Relaxed structures: Pm-3m K3OI(100) on Fd-3m Si(100)

5 cells of K3OI(100) on 9 of Si(100), with [02-1] along [011]; the film is strained by −2.0% and −2.0% in the plane and +1.0% along its normal. The learned potential PET-MAD placed the film on the substrate, for up to three pairs of terminations. DFT then relaxed up to 6 Å on each side of the interface, with the rest of the substrate held and the rest of the film rigid, and the same atoms of each slab alone.

The interface (18 H, 20 I, 60 K, 20 O and 153 Si atoms), relaxed in r2SCAN+rVV10:
271
Lattice="11.5209 0 0 0 11.5209 0 0 0 60.48" pbc="T T F"
H 1.923 1.66 7.927
H 5.763 1.66 7.927
H 9.603 1.66 7.927
H 1.923 5.5 7.927
H 5.763 5.5 7.927
H 9.603 5.5 7.927
H 1.923 9.34 7.927
H 5.763 9.34 7.927
H 9.603 9.34 7.927
H 1.915 3.691 9.077
H 5.755 3.691 9.077
H 9.595 3.691 9.077
H 1.915 7.531 9.077
H 5.755 7.531 9.077
H 9.595 7.531 9.077
H 1.915 11.371 9.077
H 5.755 11.371 9.077
H 9.595 11.371 9.077
Si 1.92 2.223 9.301
Si 5.76 2.223 9.301
Si 9.6 2.223 9.301
Si 1.92 6.063 9.301
Si 5.76 6.063 9.301
Si 9.6 6.063 9.301
Si 1.92 9.904 9.301
Si 5.76 9.904 9.301
Si 9.6 9.904 9.301
Si 3.839 1.896 10.592
Si 7.679 1.896 10.592
Si 11.52 1.896 10.592
Si 3.839 5.736 10.592
Si 7.679 5.736 10.592
Si 11.52 5.736 10.592
Si 3.839 9.576 10.592
Si 7.679 9.576 10.592
Si 11.52 9.576 10.592
Si 0 3.818 11.948
Si 3.841 3.818 11.948
Si 7.681 3.818 11.948
Si 0 7.658 11.948
Si 3.841 7.658 11.948
Si 7.681 7.658 11.948
Si 0 11.498 11.948
Si 3.841 11.498 11.948
Si 7.681 11.498 11.948
Si 1.92 0.002 13.304
Si 5.76 0.002 13.304
Si 9.6 0.002 13.304
Si 1.92 3.842 13.304
Si 5.76 3.842 13.304
Si 9.6 3.842 13.304
Si 1.92 7.683 13.304
Si 5.76 7.683 13.304
Si 9.6 7.683 13.304
Si 1.92 1.92 14.659
Si 5.76 1.92 14.659
Si 9.601 1.92 14.659
Si 1.92 5.76 14.659
Si 5.76 5.76 14.659
Si 9.601 5.76 14.659
Si 1.92 9.601 14.659
Si 5.76 9.601 14.659
Si 9.601 9.601 14.659
Si 0 1.92 16.017
Si 3.84 1.92 16.017
Si 7.681 1.92 16.017
Si 0 5.76 16.017
Si 3.84 5.76 16.017
Si 7.681 5.76 16.017
Si 0 9.601 16.017
Si 3.84 9.601 16.017
Si 7.681 9.601 16.017
Si 0 0 17.375
Si 3.84 0 17.375
Si 7.681 0 17.375
Si 0 3.84 17.375
Si 3.84 3.84 17.375
Si 7.681 3.84 17.375
Si 0 7.681 17.375
Si 3.84 7.681 17.375
Si 7.681 7.681 17.375
Si 1.92 0 18.732
Si 5.76 0 18.732
Si 9.601 0 18.732
Si 1.92 3.84 18.732
Si 5.76 3.84 18.732
Si 9.601 3.84 18.732
Si 1.92 7.681 18.732
Si 5.76 7.681 18.732
Si 9.601 7.681 18.732
Si 1.92 1.92 20.09
Si 5.76 1.92 20.09
Si 9.601 1.92 20.09
Si 1.92 5.76 20.09
Si 5.76 5.76 20.09
Si 9.601 5.76 20.09
Si 1.92 9.601 20.09
Si 5.76 9.601 20.09
Si 9.601 9.601 20.09
Si 0 1.92 21.448
Si 3.84 1.92 21.448
Si 7.681 1.92 21.448
Si 0 5.76 21.448
Si 3.84 5.76 21.448
Si 7.681 5.76 21.448
Si 0 9.601 21.448
Si 3.84 9.601 21.448
Si 7.681 9.601 21.448
Si 0 0 22.806
Si 3.84 0 22.806
Si 7.681 0 22.806
Si 0 3.84 22.806
Si 3.84 3.84 22.806
Si 7.681 3.84 22.806
Si 0 7.681 22.806
Si 3.84 7.681 22.806
Si 7.681 7.681 22.806
Si 1.92 0 24.163
Si 5.76 0 24.163
Si 9.601 0 24.163
Si 1.92 3.84 24.163
Si 5.76 3.84 24.163
Si 9.601 3.84 24.163
Si 1.92 7.681 24.163
Si 5.76 7.681 24.163
Si 9.601 7.681 24.163
Si 1.92 1.92 25.521
Si 5.76 1.92 25.521
Si 9.601 1.92 25.521
Si 1.92 5.76 25.521
Si 5.76 5.76 25.521
Si 9.601 5.76 25.521
Si 1.92 9.601 25.521
Si 5.76 9.601 25.521
Si 9.601 9.601 25.521
Si 3.84 1.961 26.816
Si 3.846 5.749 26.818
Si 3.839 9.612 26.84
Si 0.018 1.911 26.921
Si 7.668 1.923 26.919
Si 7.668 5.743 26.897
Si 0.014 5.754 26.918
Si 0.016 9.606 26.926
Si 7.663 9.607 26.922
Si 3.835 0.048 28.126
Si 3.827 7.665 28.132
Si 3.831 3.858 28.166
Si 7.653 0.012 28.319
Si 0.076 3.836 28.3
Si 7.595 3.843 28.305
Si 0.073 7.674 28.303
Si 7.644 7.658 28.267
Si 0.048 11.52 28.326
Si 2.057 0.064 29.62
Si 5.666 0.143 29.62
Si 9.6 3.661 29.573
Si 5.681 7.553 29.6
Si 9.607 7.794 29.596
Si 2.039 3.849 29.667
Si 5.618 3.862 29.662
Si 2.051 7.68 29.654
Si 9.605 11.491 29.668
Si 4.847 9.602 30.305
Si 9.609 5.713 30.693
Si 2.598 9.631 30.894
Si 2.476 1.943 31.013
Si 9.307 1.861 31.019
Si 4.925 1.991 31.021
Si 2.646 5.789 30.996
Si 5.144 5.753 31.039
Si 9.377 9.6 31.025
K 0.067 0.046 32.267
O 9.617 5.655 32.284
O 2.095 5.777 32.532
O 5.435 2.047 32.564
K 7.39 3.777 32.726
K 0.164 3.991 32.653
K 7.654 7.433 32.743
K 6.856 11.333 32.827
K 0.443 7.937 32.999
K 3.742 3.906 33.499
K 4.514 8.073 33.562
K 2.732 11.258 33.84
O 6.696 9.189 34.159
O 0.455 10.221 34.262
K 9.38 9.912 34.418
I 1.417 3.031 36.428
I 5.817 5.176 36.413
K 6.923 8.764 36.602
K 0.253 10.989 36.627
I 8.232 0.798 36.706
I 10.456 7.431 36.708
K 4.838 1.727 36.768
K 9.374 4.123 36.757
K 2.368 6.5 36.757
I 3.618 9.854 36.866
K 2.449 0.654 39.287
O 4.753 1.806 39.287
K 10.514 1.806 39.287
K 7.057 2.958 39.287
K 3.601 4.111 39.287
O 9.361 4.111 39.287
K 0.145 5.263 39.287
O 2.449 6.415 39.287
K 8.209 6.415 39.287
K 4.753 7.567 39.287
K 1.297 8.719 39.287
O 7.057 8.719 39.287
K 9.361 9.871 39.287
O 0.145 11.023 39.287
K 5.905 11.023 39.287
I 8.209 0.654 41.943
K 4.753 1.806 41.943
I 1.297 2.958 41.943
K 9.361 4.111 41.943
I 5.905 5.263 41.943
K 2.449 6.415 41.943
I 10.514 7.567 41.943
K 7.057 8.719 41.943
I 3.601 9.871 41.943
K 0.145 11.023 41.943
K 2.449 0.654 44.598
O 4.753 1.806 44.598
K 10.514 1.806 44.598
K 7.057 2.958 44.598
K 3.601 4.111 44.598
O 9.361 4.111 44.598
K 0.145 5.263 44.598
O 2.449 6.415 44.598
K 8.209 6.415 44.598
K 4.753 7.567 44.598
K 1.297 8.719 44.598
O 7.057 8.719 44.598
K 9.361 9.871 44.598
O 0.145 11.023 44.598
K 5.905 11.023 44.598
I 8.209 0.654 47.254
K 4.753 1.806 47.254
I 1.297 2.958 47.254
K 9.361 4.111 47.254
I 5.905 5.263 47.254
K 2.449 6.415 47.254
I 10.514 7.567 47.254
K 7.057 8.719 47.254
I 3.601 9.871 47.254
K 0.145 11.023 47.254
K 2.454 0.653 49.875
O 4.758 1.806 49.921
K 10.504 1.799 49.871
K 7.062 2.958 49.875
K 3.591 4.103 49.871
O 9.366 4.111 49.921
K 0.15 5.262 49.875
O 2.454 6.415 49.921
K 8.199 6.407 49.871
K 4.758 7.566 49.875
K 1.287 8.711 49.871
O 7.062 8.719 49.921
K 9.366 9.87 49.875
O 0.149 11.023 49.921
K 5.895 11.015 49.871
I 8.208 0.647 52.425
I 1.296 2.952 52.425
I 5.904 5.256 52.425
I 10.512 7.56 52.425
I 3.6 9.864 52.425
K 4.754 1.798 52.472
K 9.362 4.103 52.472
K 2.449 6.407 52.472
K 7.058 8.711 52.472
K 0.145 11.015 52.472

The strained slab of Pm-3m K3OI(100) alone (20 I, 60 K and 20 O atoms), relaxed in r2SCAN+rVV10:
100
Lattice="11.5209 0 0 0 11.5209 0 0 0 32" pbc="T T F"
K 2.45 0.736 6.719
K 10.505 1.888 6.726
K 7.059 3.04 6.719
K 3.592 4.193 6.726
K 0.146 5.345 6.719
K 8.201 6.497 6.726
K 4.754 7.649 6.719
K 1.288 8.801 6.726
K 9.363 9.953 6.719
K 5.897 11.105 6.726
O 4.751 1.888 6.878
O 9.359 4.192 6.878
O 2.447 6.496 6.878
O 7.055 8.8 6.878
O 0.143 11.104 6.878
I 8.209 0.737 9.396
I 1.297 3.041 9.396
I 5.905 5.345 9.396
I 10.513 7.649 9.396
I 3.601 9.954 9.396
K 4.749 1.89 9.468
K 9.357 4.194 9.468
K 2.444 6.498 9.468
K 7.053 8.803 9.468
K 0.14 11.107 9.468
K 2.447 0.743 12.096
O 4.752 1.895 12.096
K 10.512 1.895 12.096
K 7.056 3.047 12.096
K 3.6 4.199 12.096
O 9.36 4.199 12.096
K 0.143 5.352 12.096
O 2.447 6.504 12.096
K 8.208 6.504 12.096
K 4.752 7.656 12.096
K 1.296 8.808 12.096
O 7.056 8.808 12.096
K 9.36 9.96 12.096
O 0.143 11.112 12.096
K 5.904 11.112 12.096
I 8.208 0.743 14.752
K 4.752 1.895 14.752
I 1.296 3.047 14.752
K 9.36 4.199 14.752
I 5.904 5.352 14.752
K 2.447 6.504 14.752
I 10.512 7.656 14.752
K 7.056 8.808 14.752
I 3.6 9.96 14.752
K 0.143 11.112 14.752
K 2.447 0.743 17.407
O 4.752 1.895 17.407
K 10.512 1.895 17.407
K 7.056 3.047 17.407
K 3.6 4.199 17.407
O 9.36 4.199 17.407
K 0.143 5.352 17.407
O 2.447 6.504 17.407
K 8.208 6.504 17.407
K 4.752 7.656 17.407
K 1.296 8.808 17.407
O 7.056 8.808 17.407
K 9.36 9.96 17.407
O 0.143 11.112 17.407
K 5.904 11.112 17.407
I 8.208 0.743 20.063
K 4.752 1.895 20.063
I 1.296 3.047 20.063
K 9.36 4.199 20.063
I 5.904 5.352 20.063
K 2.447 6.504 20.063
I 10.512 7.656 20.063
K 7.056 8.808 20.063
I 3.6 9.96 20.063
K 0.143 11.112 20.063
K 2.452 0.742 22.684
O 4.756 1.895 22.73
K 10.502 1.887 22.68
K 7.061 3.047 22.684
K 3.59 4.192 22.68
O 9.365 4.199 22.73
K 0.148 5.351 22.684
O 2.452 6.504 22.73
K 8.198 6.496 22.68
K 4.757 7.655 22.684
K 1.285 8.8 22.68
O 7.061 8.808 22.73
K 9.365 9.959 22.684
O 0.148 11.112 22.73
K 5.894 11.104 22.68
I 8.207 0.736 25.233
I 1.294 3.041 25.233
I 5.902 5.345 25.233
I 10.511 7.649 25.233
I 3.598 9.953 25.233
K 4.752 1.887 25.281
K 9.361 4.191 25.281
K 2.448 6.496 25.281
K 7.056 8.8 25.281
K 0.144 11.104 25.281
